Relaxed point defects in ZrN3GaZn (P63mc)

Each is one defect in a periodic cell, named by the atoms that it adds and removes. Nearby atoms may have rearranged, and its site needn't be the most stable one. Unless it was free, the lattice is the bulk crystal's, which may come from another functional.

Zn in place of one N atom (Ga18N53Zn19Zr18, charge -1), loosely relaxed in r2SCAN:
108
Lattice="9.7309 0 0 4.8655 8.4272 0 0 0 15.7991" pbc="T T T"
Zr 0.026 0.025 0.041
Zr 3.267 0.018 0.023
Zr 6.513 0.021 0.032
Zr 1.647 2.83 0.04
Zr 4.891 2.831 0.025
Zr 8.139 2.829 0.041
Zr 3.27 5.64 0.026
Zr 6.507 5.636 0.016
Zr 9.754 5.639 0.023
N 3.258 1.879 1.043
N 8.11 4.691 1.041
N 11.364 4.694 1.044
N 6.494 7.489 1.041
N 9.737 7.495 1.049
N 6.497 1.877 1.06
N 9.738 1.878 1.083
N 4.872 4.687 1.055
N 12.983 7.498 1.061
Ga 3.292 1.891 3.007
Ga 6.519 1.908 3.02
Ga 4.888 4.697 3.027
Ga 8.122 4.711 3.005
Ga 11.39 4.717 3.008
Ga 6.517 7.491 3.005
Ga 9.759 7.51 3.012
Ga 13.018 7.503 3.021
Ga 9.795 1.911 3.075
N 1.699 0.922 3.56
N 4.91 0.953 3.599
N 8.14 0.956 3.639
N 3.267 3.761 3.6
N 6.513 3.77 3.613
N 9.753 3.821 3.563
N 4.897 6.568 3.613
N 8.141 6.575 3.597
N 11.386 6.587 3.6
Zn 7.736 0.711 5.545
Zn 1.902 0.823 5.53
Zn 9.763 4.044 5.533
Zn 4.889 0.922 5.557
Zn 3.251 3.749 5.555
Zn 6.51 3.767 5.573
Zn 4.893 6.566 5.573
Zn 8.136 6.574 5.553
Zn 11.34 6.576 5.559
Zn 9.68 1.841 6.009
N 3.365 1.845 6.578
N 6.456 1.881 6.607
N 4.86 4.682 6.591
N 8.071 4.785 6.598
N 11.38 4.799 6.582
N 6.55 7.413 6.601
N 9.749 7.507 6.608
N 12.954 7.452 6.608
Zr 11.28 2.769 7.78
Zr 4.804 2.785 7.948
Zr 6.465 5.598 7.941
Zr 12.93 5.571 7.944
Zr 8.072 8.4 7.945
Zr 8.024 2.809 7.957
Zr 9.691 5.59 7.951
Zr 4.838 8.347 7.958
Zr 11.308 8.391 8.027
N 1.594 0.934 8.929
N 3.197 3.713 8.941
N 9.717 3.725 8.934
N 4.845 0.922 9.001
N 8.088 0.924 8.979
N 6.438 3.741 8.995
N 4.833 6.513 8.993
N 11.333 6.542 9.004
N 8.105 6.553 8.992
Ga 1.603 0.931 10.886
Ga 4.849 0.928 10.943
Ga 8.094 0.926 10.922
Ga 3.214 3.727 10.894
Ga 6.465 3.735 10.933
Ga 9.718 3.731 10.889
Ga 4.845 6.539 10.932
Ga 8.095 6.545 10.934
Ga 11.338 6.542 10.945
N 3.22 1.861 11.515
N 6.473 1.863 11.531
N 9.717 1.864 11.51
N 4.835 4.663 11.52
N 8.095 4.667 11.517
N 11.332 4.665 11.518
N 6.468 7.485 11.514
N 9.716 7.481 11.534
N 12.96 7.482 11.531
Zn 9.73 1.871 13.447
Zn 6.48 7.494 13.449
Zn 3.23 1.873 13.45
Zn 6.49 1.871 13.461
Zn 4.851 4.674 13.452
Zn 8.108 4.672 13.451
Zn 11.348 4.667 13.452
Zn 9.729 7.489 13.462
Zn 12.975 7.491 13.46
N 1.615 0.934 14.498
N 4.864 0.933 14.496
N 8.109 0.934 14.501
N 3.238 3.739 14.497
N 6.484 3.74 14.492
N 9.728 3.736 14.497
N 4.861 6.551 14.49
N 8.106 6.551 14.486
N 11.351 6.551 14.495

Zn in place of one N atom (Ga18N53Zn19Zr18, charge -3), loosely relaxed in r2SCAN:
108
Lattice="9.7309 0 0 4.8655 8.4272 0 0 0 15.7991" pbc="T T T"
Zr 3.26 0.03 0.028
Zr 6.511 0.032 0.036
Zr 9.75 0.042 0.05
Zr 4.883 2.84 0.023
Zr 8.131 2.834 0.033
Zr 11.367 2.835 0.025
Zr 3.267 5.647 0.021
Zr 6.504 5.647 0.018
Zr 9.751 5.645 0.027
N 11.359 4.686 1.047
N 3.247 1.874 1.052
N 6.489 1.877 1.057
N 9.735 1.874 1.104
N 4.868 4.687 1.058
N 8.105 4.687 1.052
N 6.492 7.483 1.056
N 9.733 7.491 1.057
N 12.978 7.484 1.056
Ga 3.259 1.875 3.008
Ga 6.484 1.878 3.013
Ga 4.872 4.685 3.024
Ga 8.108 4.692 3.007
Ga 11.366 4.693 3.006
Ga 6.496 7.486 3.01
Ga 9.737 7.494 3.014
Ga 12.982 7.487 3.012
Ga 9.744 1.883 3.098
N 1.673 0.914 3.579
N 4.872 0.937 3.601
N 8.078 0.921 3.594
N 3.251 3.749 3.608
N 6.491 3.75 3.609
N 9.737 3.808 3.568
N 4.872 6.555 3.611
N 8.117 6.559 3.598
N 11.36 6.561 3.598
Zn 9.75 4.025 5.543
Zn 1.896 0.805 5.552
Zn 7.82 0.77 5.561
Zn 4.87 0.914 5.561
Zn 3.245 3.744 5.571
Zn 6.49 3.753 5.572
Zn 4.877 6.555 5.574
Zn 8.135 6.568 5.558
Zn 11.343 6.561 5.559
Zn 9.718 1.849 6.049
N 3.356 1.855 6.599
N 6.392 1.87 6.599
N 4.866 4.681 6.594
N 8.068 4.784 6.592
N 11.39 4.782 6.596
N 6.556 7.401 6.594
N 12.928 7.406 6.598
N 9.743 7.495 6.594
Zr 8.094 2.789 7.846
Zr 11.32 2.783 7.821
Zr 9.71 5.588 7.948
Zr 14.579 8.411 7.864
Zr 4.843 2.786 7.965
Zr 6.47 5.597 7.961
Zr 12.955 5.596 7.964
Zr 8.078 8.406 7.957
Zr 11.331 8.404 7.979
N 9.726 3.754 8.948
N 1.636 0.915 8.957
N 4.86 0.914 9.005
N 8.08 0.913 8.962
N 3.244 3.739 8.978
N 6.473 3.734 8.99
N 4.852 6.536 8.994
N 8.115 6.551 8.996
N 11.335 6.553 9.003
Ga 1.617 0.932 10.887
Ga 4.859 0.933 10.936
Ga 8.1 0.931 10.889
Ga 3.236 3.74 10.908
Ga 6.481 3.74 10.913
Ga 9.725 3.74 10.881
Ga 4.858 6.547 10.917
Ga 8.102 6.549 10.93
Ga 11.347 6.549 10.934
N 3.233 1.867 11.526
N 6.484 1.867 11.53
N 9.724 1.868 11.508
N 4.858 4.674 11.529
N 8.106 4.674 11.524
N 11.342 4.673 11.523
N 6.48 7.49 11.527
N 9.724 7.486 11.538
N 12.969 7.49 11.531
Zn 9.731 1.875 13.445
Zn 3.237 1.88 13.458
Zn 6.491 1.877 13.461
Zn 4.863 4.681 13.458
Zn 8.109 4.677 13.456
Zn 11.353 4.677 13.456
Zn 6.478 7.499 13.459
Zn 9.73 7.498 13.468
Zn 12.977 7.499 13.462
N 1.614 0.945 14.493
N 4.864 0.942 14.489
N 8.112 0.944 14.491
N 3.241 3.749 14.478
N 6.488 3.75 14.48
N 9.728 3.749 14.489
N 4.862 6.562 14.483
N 8.104 6.559 14.487
N 11.349 6.561 14.487

Zn in place of one N atom (Ga18N53Zn19Zr18, charge +2, atomic moments summing to 0.7 μB), relaxed in r2SCAN:
108
Lattice="9.7309 0 0 4.8655 8.4272 0 0 0 15.7991" pbc="T T T"
Zr 3.267 0.016 0.044
Zr 6.501 0.017 0.041
Zr 9.749 5.643 0.046
Zr 0.016 0.018 0.052
Zr 1.64 2.83 0.059
Zr 4.881 2.831 0.057
Zr 8.123 2.83 0.058
Zr 3.262 5.638 0.056
Zr 6.501 5.638 0.054
N 3.24 1.873 1.062
N 6.49 1.874 1.061
N 9.73 1.876 1.06
N 4.865 4.687 1.065
N 8.112 4.686 1.061
N 11.349 4.686 1.063
N 6.487 7.502 1.059
N 9.731 7.498 1.066
N 12.974 7.502 1.059
Ga 3.25 1.874 3.025
Ga 6.489 1.873 3.024
Ga 9.735 1.875 3.022
Ga 4.87 4.685 3.017
Ga 8.113 4.687 3.023
Ga 11.357 4.687 3.025
Ga 6.494 7.492 3.021
Ga 9.735 7.493 3.033
Ga 12.976 7.492 3.021
N 1.627 0.938 3.599
N 4.869 0.938 3.625
N 8.112 0.938 3.6
N 3.249 3.748 3.607
N 6.491 3.748 3.606
N 9.735 3.749 3.602
N 4.87 6.556 3.601
N 8.113 6.556 3.619
N 11.356 6.557 3.621
Zn 1.643 0.912 5.523
Zn 8.087 0.912 5.524
Zn 3.283 3.76 5.532
Zn 6.453 3.761 5.532
Zn 9.731 3.755 5.526
Zn 4.868 6.509 5.526
Zn 4.869 0.928 5.562
Zn 8.108 6.547 5.556
Zn 11.357 6.549 5.558
N 3.244 1.861 6.602
N 6.488 1.857 6.604
N 9.734 1.862 6.573
N 4.87 4.677 6.6
N 8.12 4.672 6.605
N 11.349 4.67 6.603
N 6.497 7.477 6.592
N 9.729 7.472 6.636
N 12.968 7.476 6.593
Zr 1.651 2.816 7.81
Zr 8.061 2.815 7.811
Zr 4.856 8.376 7.801
Zr 3.238 5.602 7.947
Zr 6.472 5.604 7.949
Zr 4.855 2.797 7.952
Zr 9.72 5.616 7.951
Zr 8.108 8.404 7.954
Zr 11.334 8.405 7.966
N 4.864 0.946 8.992
N 1.57 0.958 9.039
N 8.157 0.962 9.033
N 3.223 3.734 8.96
N 6.508 3.736 8.962
N 9.728 3.695 9.047
N 4.866 6.579 8.962
N 8.108 6.554 8.995
N 11.356 6.551 8.99
Zn 9.729 1.87 10.005
Ga 4.864 0.931 10.94
Ga 3.253 3.757 10.911
Ga 6.473 3.758 10.912
Ga 4.865 6.543 10.91
Ga 8.111 6.559 10.946
Ga 11.344 6.561 10.942
Ga 1.909 0.77 10.968
Ga 7.824 0.775 10.969
Ga 9.727 4.066 10.991
N 4.862 4.683 11.513
N 9.728 7.494 11.535
N 3.288 1.899 11.563
N 6.438 1.899 11.561
N 8.06 4.718 11.564
N 11.397 4.716 11.564
N 6.489 7.44 11.561
N 12.97 7.44 11.561
Zn 3.25 1.891 13.515
Zn 6.468 1.892 13.513
Zn 9.725 1.89 13.458
Zn 4.859 4.681 13.467
Zn 8.08 4.687 13.513
Zn 11.37 4.686 13.516
Zn 6.473 7.472 13.511
Zn 9.726 7.491 13.486
Zn 12.979 7.472 13.512
N 1.594 0.946 14.454
N 4.857 0.93 14.503
N 8.116 0.944 14.457
N 3.24 3.745 14.504
N 6.472 3.745 14.504
N 9.722 3.731 14.468
N 4.856 6.544 14.501
N 8.102 6.554 14.504
N 11.342 6.555 14.503

Zn in place of one N atom (Ga18N53Zn19Zr18, charge +4, atomic moments summing to 0.5 μB), loosely relaxed in r2SCAN:
108
Lattice="9.7309 0 0 4.8655 8.4272 0 0 0 15.7991" pbc="T T T"
Zr 3.253 0.01 0.077
Zr 6.502 0.01 0.081
Zr 4.876 2.795 0.116
Zr 3.241 5.615 0.139
Zr 6.521 5.613 0.156
N 3.185 1.891 1.045
N 6.547 1.892 1.045
N 8.163 4.574 1.096
N 11.296 4.584 1.098
N 4.863 4.669 1.1
N 6.452 7.5 1.083
N 9.729 7.463 1.061
N 13.005 7.501 1.082
Zn 9.733 3.435 1.718
Ga 3.259 1.901 3.036
Ga 6.487 1.902 3.039
Ga 4.87 4.695 3.098
Ga 6.478 7.497 3.076
Ga 9.738 7.519 3.053
Ga 12.996 7.497 3.075
Ga 8.005 4.768 3.161
Ga 11.471 4.769 3.153
N 4.873 0.963 3.596
Ga 9.74 1.785 3.582
N 3.268 3.749 3.65
N 4.872 6.567 3.639
N 8.113 6.604 3.637
N 11.362 6.604 3.636
N 1.669 0.93 3.659
N 8.079 0.933 3.66
N 6.475 3.75 3.651
N 9.736 3.785 3.66
Zn 1.705 0.905 5.644
Zn 4.872 0.946 5.565
Zn 8.039 0.906 5.645
Zn 3.264 3.739 5.609
Zn 6.478 3.741 5.612
Zn 4.871 6.559 5.597
Zn 8.122 6.585 5.603
Zn 11.35 6.583 5.601
Zn 9.735 3.792 5.671
N 9.741 1.877 6.533
N 3.264 1.882 6.597
N 6.486 1.884 6.598
N 4.874 4.693 6.6
N 8.115 4.698 6.581
N 11.365 4.697 6.58
N 6.497 7.493 6.601
N 9.741 7.508 6.593
N 12.982 7.492 6.599
Zr 4.849 2.794 7.943
Zr 11.343 2.795 7.949
Zr 6.468 5.604 7.939
Zr 12.96 5.603 7.937
Zr 14.579 8.405 7.941
Zr 8.084 2.797 7.953
Zr 9.715 5.61 7.955
Zr 8.101 8.413 7.953
Zr 11.33 8.412 7.95
N 1.618 0.938 8.953
N 4.866 0.936 8.961
N 8.113 0.939 8.954
N 3.241 3.744 8.96
N 6.49 3.745 8.963
N 9.732 3.741 8.95
N 4.866 6.557 8.963
N 8.11 6.555 8.96
N 11.352 6.555 8.959
Ga 1.615 0.928 10.902
Ga 4.86 0.924 10.892
Ga 8.105 0.928 10.903
Ga 3.24 3.741 10.91
Ga 6.481 3.741 10.912
Ga 9.726 3.735 10.9
Ga 4.86 6.548 10.914
Ga 8.106 6.55 10.901
Ga 11.347 6.55 10.9
N 3.241 1.862 11.49
N 6.479 1.862 11.492
N 9.726 1.862 11.479
N 4.86 4.677 11.523
N 8.106 4.677 11.488
N 11.346 4.677 11.486
N 6.485 7.483 11.509
N 9.726 7.484 11.511
N 12.968 7.483 11.51
Zn 3.336 1.79 13.386
Zn 6.38 1.789 13.387
Zn 9.733 1.833 13.38
Zn 4.863 4.691 13.441
Zn 11.338 4.75 13.384
Zn 8.112 4.758 13.387
Zn 6.547 7.462 13.421
Zn 9.723 7.516 13.427
Zn 12.904 7.463 13.42
N 1.598 0.918 14.512
N 4.857 0.923 14.525
N 8.116 0.914 14.514
N 9.727 3.71 14.455
N 3.264 3.754 14.481
N 6.458 3.754 14.494
N 8.091 6.534 14.529
N 11.36 6.531 14.524
N 4.862 6.544 14.573
Zr 1.776 2.834 15.522
Zr 7.972 2.832 15.51
Zr 9.742 5.68 15.729
Zr 4.876 8.277 15.697

Zn in place of one N atom (Ga18N53Zn19Zr18, charge -2, atomic moments summing to 0.6 μB), loosely relaxed in r2SCAN:
108
Lattice="9.7309 0 0 4.8655 8.4272 0 0 0 15.7991" pbc="T T T"
Zr 0.019 0.024 0.044
Zr 3.261 0.019 0.025
Zr 6.508 0.02 0.029
Zr 1.636 2.825 0.043
Zr 4.884 2.829 0.024
Zr 8.132 2.825 0.043
Zr 3.264 5.636 0.024
Zr 6.503 5.635 0.024
Zr 9.75 5.636 0.025
N 3.249 1.876 1.048
N 6.485 1.877 1.049
N 8.108 4.688 1.047
N 11.356 4.688 1.048
N 6.49 7.49 1.048
N 9.732 7.494 1.049
N 12.975 7.489 1.049
N 9.731 1.874 1.087
N 4.866 4.685 1.057
Ga 3.256 1.882 3.015
Ga 6.483 1.882 3.016
Ga 4.87 4.686 3.032
Ga 8.105 4.692 3.014
Ga 11.365 4.691 3.015
Ga 6.492 7.486 3.014
Ga 9.736 7.496 3.016
Ga 12.979 7.485 3.016
Ga 9.735 1.877 3.095
N 1.664 0.917 3.58
N 4.87 0.94 3.596
N 8.076 0.919 3.585
N 3.249 3.75 3.61
N 6.49 3.752 3.609
N 9.734 3.794 3.579
N 4.871 6.557 3.607
N 8.117 6.561 3.595
N 11.356 6.56 3.596
Zn 9.741 4.059 5.549
Zn 1.902 0.796 5.552
Zn 7.826 0.776 5.558
Zn 4.869 0.924 5.559
Zn 3.245 3.748 5.576
Zn 6.494 3.754 5.574
Zn 4.876 6.56 5.572
Zn 8.139 6.573 5.557
Zn 11.341 6.564 5.559
Zn 9.724 1.869 6.031
N 3.35 1.863 6.6
N 6.392 1.877 6.598
N 4.87 4.687 6.59
N 8.073 4.788 6.594
N 11.39 4.78 6.598
N 6.558 7.409 6.594
N 12.926 7.407 6.595
N 9.743 7.501 6.595
Zr 8.089 2.793 7.861
Zr 11.334 2.794 7.856
Zr 14.579 8.41 7.86
Zr 4.848 2.789 7.957
Zr 6.473 5.603 7.954
Zr 9.712 5.595 7.96
Zr 12.958 5.604 7.955
Zr 8.084 8.41 7.959
Zr 11.333 8.408 7.965
N 1.632 0.926 8.954
N 4.865 0.917 8.999
N 8.097 0.928 8.951
N 3.25 3.746 8.974
N 6.477 3.739 8.981
N 9.729 3.757 8.956
N 4.856 6.549 8.982
N 8.115 6.556 8.998
N 11.339 6.561 8.999
Ga 1.616 0.932 10.89
Ga 4.86 0.932 10.933
Ga 8.104 0.932 10.887
Ga 3.238 3.74 10.908
Ga 6.483 3.739 10.909
Ga 9.726 3.74 10.891
Ga 8.103 6.549 10.933
Ga 11.348 6.549 10.933
Ga 4.859 6.551 10.909
N 3.234 1.868 11.524
N 6.486 1.867 11.525
N 9.725 1.867 11.51
N 4.86 4.677 11.524
N 8.106 4.673 11.526
N 11.346 4.673 11.526
N 6.48 7.49 11.525
N 9.725 7.485 11.536
N 12.97 7.49 11.525
Zn 9.728 1.869 13.443
Zn 3.234 1.875 13.454
Zn 6.49 1.872 13.454
Zn 4.862 4.678 13.452
Zn 8.106 4.672 13.456
Zn 11.351 4.67 13.455
Zn 6.478 7.491 13.454
Zn 9.729 7.488 13.462
Zn 12.976 7.491 13.454
N 1.612 0.933 14.499
N 4.861 0.931 14.494
N 8.108 0.933 14.5
N 3.237 3.739 14.495
N 6.484 3.739 14.495
N 9.726 3.735 14.499
N 4.86 6.551 14.494
N 8.104 6.55 14.492
N 11.347 6.551 14.493

Zn in place of one Ga atom (Ga17N54Zn19Zr18, charge -1), loosely relaxed in r2SCAN:
108
Lattice="9.7309 0 0 4.8655 8.4272 0 0 0 15.7991" pbc="T T T"
Zr 3.261 0.018 0.046
Zr 6.508 0.019 0.046
Zr 4.884 2.824 0.041
Zr 3.26 5.634 0.041
Zr 6.51 5.633 0.042
Zr 9.748 5.631 0.046
Zr 0.019 0.03 0.06
Zr 1.629 2.817 0.063
Zr 8.136 2.819 0.061
N 9.731 1.874 1
N 3.25 1.87 1.066
N 6.481 1.871 1.066
N 4.865 4.682 1.064
N 8.107 4.686 1.067
N 11.353 4.687 1.066
N 6.491 7.485 1.065
N 9.731 7.49 1.068
N 12.971 7.486 1.065
Ga 3.246 1.868 3.044
Ga 6.503 1.868 3.044
Ga 4.874 4.687 3.033
Ga 8.131 4.686 3.045
Ga 11.35 4.687 3.045
Ga 6.501 7.51 3.043
Ga 9.737 7.496 3.042
Ga 12.978 7.508 3.044
Zn 9.742 1.88 3.056
N 1.688 0.91 3.639
N 4.874 0.943 3.622
N 8.062 0.91 3.638
N 3.255 3.752 3.62
N 6.494 3.752 3.62
N 9.741 3.817 3.639
N 4.874 6.559 3.619
N 8.116 6.56 3.622
N 11.362 6.56 3.621
Zn 1.626 0.947 5.553
Zn 4.874 0.943 5.56
Zn 8.115 0.94 5.553
Zn 9.739 3.747 5.553
Zn 3.252 3.751 5.561
Zn 6.497 3.751 5.56
Zn 4.876 6.561 5.56
Zn 8.116 6.559 5.559
Zn 11.362 6.559 5.559
N 3.259 1.885 6.615
N 6.494 1.885 6.614
N 9.742 1.881 6.615
N 4.876 4.691 6.606
N 8.115 4.692 6.615
N 11.368 4.692 6.615
N 6.497 7.493 6.616
N 9.742 7.499 6.604
N 12.986 7.494 6.614
Zr 4.851 2.793 7.944
Zr 8.091 2.793 7.937
Zr 11.339 2.793 7.939
Zr 6.471 5.6 7.945
Zr 9.714 5.6 7.936
Zr 12.96 5.601 7.943
Zr 8.094 8.412 7.936
Zr 11.337 8.413 7.938
Zr 14.58 8.411 7.936
N 1.625 0.935 8.97
N 4.868 0.936 8.973
N 8.111 0.936 8.971
N 3.247 3.745 8.975
N 6.49 3.744 8.976
N 9.734 3.746 8.97
N 4.869 6.555 8.974
N 8.112 6.555 8.971
N 11.354 6.555 8.97
Ga 1.617 0.93 10.936
Ga 4.86 0.93 10.937
Ga 8.103 0.93 10.936
Ga 3.238 3.74 10.938
Ga 6.482 3.74 10.938
Ga 9.726 3.74 10.936
Ga 4.86 6.548 10.937
Ga 8.104 6.548 10.935
Ga 11.347 6.549 10.935
N 3.238 1.867 11.521
N 6.481 1.867 11.521
N 9.726 1.867 11.521
N 4.86 4.676 11.521
N 8.104 4.676 11.522
N 11.347 4.676 11.523
N 6.482 7.484 11.52
N 9.725 7.484 11.522
N 12.968 7.485 11.521
Zn 3.233 1.867 13.471
Zn 6.481 1.867 13.47
Zn 9.723 1.865 13.473
Zn 4.858 4.674 13.468
Zn 8.101 4.67 13.471
Zn 11.346 4.67 13.472
Zn 6.476 7.483 13.469
Zn 9.722 7.482 13.47
Zn 12.97 7.483 13.47
N 1.618 0.921 14.489
N 4.855 0.924 14.494
N 8.093 0.922 14.489
N 3.236 3.735 14.492
N 6.473 3.734 14.49
N 9.721 3.741 14.49
N 4.854 6.54 14.491
N 8.099 6.544 14.494
N 11.34 6.544 14.495

Zn in place of one Zr atom (Ga18N54Zn19Zr17, charge -2), loosely relaxed in r2SCAN:
108
Lattice="9.7309 0 0 4.8655 8.4272 0 0 0 15.7991" pbc="T T T"
Zr 3.195 0.013 0.001
Zr 6.559 0.019 0.003
Zr 1.606 2.765 0
Zr 4.88 2.823 0.001
Zr 8.153 2.769 0.001
Zr 3.29 5.677 0.005
Zr 6.471 5.681 0
Zr 9.74 5.63 0.065
Zn 0.004 0.004 0.594
N 8.099 4.675 1.05
N 11.363 4.676 1.045
N 9.731 7.505 1.046
N 3.239 1.871 1.056
N 6.488 1.873 1.059
N 9.732 1.934 1.107
N 4.866 4.684 1.059
N 6.539 7.463 1.108
N 12.924 7.463 1.11
Ga 3.247 1.878 2.999
Ga 6.495 1.877 3.001
Ga 9.74 1.899 3.027
Ga 4.872 4.691 3.001
Ga 8.114 4.688 2.991
Ga 11.359 4.687 2.99
Ga 6.511 7.489 3.028
Ga 9.737 7.497 2.99
Ga 12.967 7.49 3.032
N 1.631 0.944 3.63
N 4.871 0.942 3.615
N 8.115 0.945 3.628
N 3.25 3.752 3.616
N 6.494 3.751 3.617
N 9.737 3.767 3.633
N 4.873 6.56 3.629
N 8.129 6.554 3.633
N 11.348 6.554 3.629
Zn 4.874 0.939 5.55
Zn 1.637 0.947 5.56
Zn 8.116 0.947 5.558
Zn 3.249 3.755 5.55
Zn 6.499 3.755 5.551
Zn 9.742 3.769 5.562
Zn 4.876 6.559 5.559
Zn 8.133 6.557 5.563
Zn 11.349 6.555 5.559
N 3.255 1.883 6.602
N 6.499 1.883 6.601
N 9.743 1.885 6.606
N 4.876 4.693 6.602
N 8.123 4.694 6.614
N 11.362 4.695 6.613
N 6.5 7.502 6.606
N 9.744 7.5 6.613
N 12.985 7.502 6.604
Zr 4.85 2.794 7.928
Zr 8.096 2.793 7.941
Zr 11.334 2.793 7.942
Zr 6.472 5.608 7.941
Zr 12.959 5.609 7.942
Zr 8.091 8.411 7.943
Zr 11.341 8.411 7.942
Zr 14.581 8.412 7.942
Zr 9.715 5.604 7.966
N 1.623 0.937 8.968
N 4.869 0.938 8.954
N 8.114 0.938 8.967
N 3.246 3.748 8.953
N 6.491 3.748 8.953
N 9.734 3.743 8.979
N 4.869 6.558 8.968
N 8.109 6.559 8.98
N 11.359 6.559 8.979
Ga 4.861 0.932 10.929
Ga 3.239 3.743 10.928
Ga 6.484 3.743 10.927
Ga 1.617 0.933 10.953
Ga 8.107 0.933 10.953
Ga 9.727 3.733 10.97
Ga 4.861 6.553 10.953
Ga 8.098 6.555 10.971
Ga 11.355 6.555 10.969
N 3.246 1.873 11.486
N 6.476 1.873 11.487
N 9.727 1.862 11.535
N 4.861 4.67 11.487
N 8.101 4.676 11.521
N 11.351 4.677 11.523
N 6.477 7.491 11.534
N 9.727 7.491 11.523
N 12.975 7.491 11.535
Zn 3.254 1.878 13.446
Zn 6.469 1.879 13.446
Zn 4.86 4.661 13.446
Zn 9.732 1.747 13.522
Zn 8.092 4.671 13.484
Zn 11.357 4.673 13.488
Zn 9.727 7.498 13.489
Zn 13.075 7.548 13.521
Zn 6.378 7.556 13.521
N 1.692 0.975 14.426
N 8.03 0.976 14.425
N 4.862 6.464 14.425
N 4.86 0.938 14.479
N 3.244 3.737 14.476
N 6.469 3.734 14.471
N 9.72 3.735 14.48
N 8.098 6.547 14.482
N 11.348 6.549 14.49

Zn in place of one Zr atom (Ga18N54Zn19Zr17, charge -1, atomic moments summing to 0.8 μB), loosely relaxed in r2SCAN:
108
Lattice="9.7309 0 0 4.8655 8.4272 0 0 0 15.7991" pbc="T T T"
Zr 3.205 0.009 0.033
Zr 6.556 0.007 0.022
Zr 1.607 2.777 0.031
Zr 4.883 2.822 0.028
Zr 8.15 2.774 0.012
Zr 3.282 5.681 0.02
Zr 6.471 5.677 0.012
Zr 9.743 5.628 0.062
Zn 14.593 8.425 0.608
N 8.098 4.676 1.048
N 11.362 4.676 1.05
N 9.73 7.503 1.049
N 3.24 1.873 1.062
N 6.491 1.869 1.059
N 9.735 1.925 1.103
N 4.862 4.686 1.059
N 6.536 7.469 1.105
N 12.919 7.461 1.114
Ga 3.248 1.878 3.016
Ga 6.495 1.876 3.015
Ga 9.74 1.897 3.039
Ga 4.87 4.692 3.015
Ga 8.112 4.687 3.004
Ga 11.359 4.688 3.008
Ga 6.51 7.491 3.04
Ga 9.737 7.497 3.008
Ga 12.966 7.489 3.049
N 1.631 0.944 3.631
N 4.872 0.942 3.616
N 8.116 0.945 3.627
N 3.25 3.753 3.615
N 6.492 3.751 3.614
N 9.736 3.766 3.627
N 4.874 6.561 3.628
N 8.127 6.554 3.628
N 11.347 6.554 3.629
Zn 1.637 0.947 5.565
Zn 4.874 0.94 5.555
Zn 8.118 0.947 5.563
Zn 3.249 3.755 5.555
Zn 6.5 3.755 5.554
Zn 9.742 3.768 5.562
Zn 4.877 6.56 5.563
Zn 8.132 6.557 5.563
Zn 11.348 6.555 5.563
N 3.256 1.884 6.598
N 6.5 1.884 6.596
N 9.743 1.887 6.604
N 4.877 4.694 6.596
N 8.124 4.695 6.605
N 11.361 4.695 6.605
N 6.502 7.501 6.606
N 9.743 7.498 6.606
N 12.984 7.501 6.603
Zr 4.851 2.795 7.926
Zr 8.093 2.799 7.938
Zr 11.337 2.799 7.939
Zr 6.475 5.6 7.938
Zr 12.957 5.601 7.938
Zr 8.099 8.412 7.939
Zr 11.335 8.413 7.938
Zr 14.58 8.414 7.939
Zr 9.715 5.602 7.961
N 1.625 0.938 8.962
N 4.87 0.941 8.956
N 8.112 0.94 8.963
N 3.249 3.746 8.955
N 6.49 3.746 8.956
N 9.734 3.743 8.978
N 4.87 6.556 8.961
N 8.108 6.559 8.977
N 11.36 6.559 8.975
Ga 1.615 0.931 10.937
Ga 4.863 0.93 10.92
Ga 8.106 0.932 10.939
Ga 3.237 3.745 10.919
Ga 6.486 3.743 10.92
Ga 4.861 6.553 10.939
Ga 9.726 3.735 10.959
Ga 8.099 6.554 10.959
Ga 11.355 6.555 10.956
N 3.247 1.874 11.487
N 6.478 1.875 11.489
N 9.727 1.864 11.533
N 4.863 4.672 11.489
N 8.102 4.677 11.526
N 11.352 4.678 11.523
N 6.478 7.491 11.533
N 9.727 7.49 11.523
N 12.976 7.491 11.531
Zn 3.266 1.885 13.432
Zn 6.466 1.88 13.435
Zn 4.862 4.66 13.436
Zn 9.732 1.757 13.507
Zn 8.091 4.672 13.479
Zn 11.354 4.677 13.477
Zn 9.726 7.494 13.477
Zn 13.069 7.545 13.506
Zn 6.387 7.55 13.507
N 1.699 0.98 14.413
N 8.027 0.974 14.42
N 4.857 6.463 14.421
N 4.856 0.941 14.471
N 3.244 3.731 14.472
N 6.465 3.729 14.477
N 9.723 3.731 14.485
N 11.346 6.548 14.491
N 8.094 6.552 14.489
